Relaxed surfaces of Mn3N4 (P-3m1)

Miller indices refer to the conventional cell with roughly a = 3.0 Å, c = 9.7 Å. A slab's termination, or an adsorbate's site, needn't be the most stable one. Unless it was free, the lattice is the bulk crystal's, which may come from another functional.

A (0001) slab (6 Mn and 8 N atoms, net moment 6.4 μB), relaxed in r2SCAN+rVV10:
14
Lattice="3.0104 0 0 -1.5052 2.6071 0 0 0 30.3984" pbc="T T F"
N 1.505 0.869 7.122
Mn 0 1.738 7.647
N 0 1.738 9.493
Mn 0 0 10.489
N 1.505 0.869 11.479
Mn 1.505 0.869 13.285
N 0 1.738 13.789
N 1.505 0.869 16.602
Mn 0 1.738 17.117
N 0 1.738 18.96
Mn 0 0 19.955
N 1.505 0.869 20.944
Mn 1.505 0.869 22.755
N 0 1.738 23.272
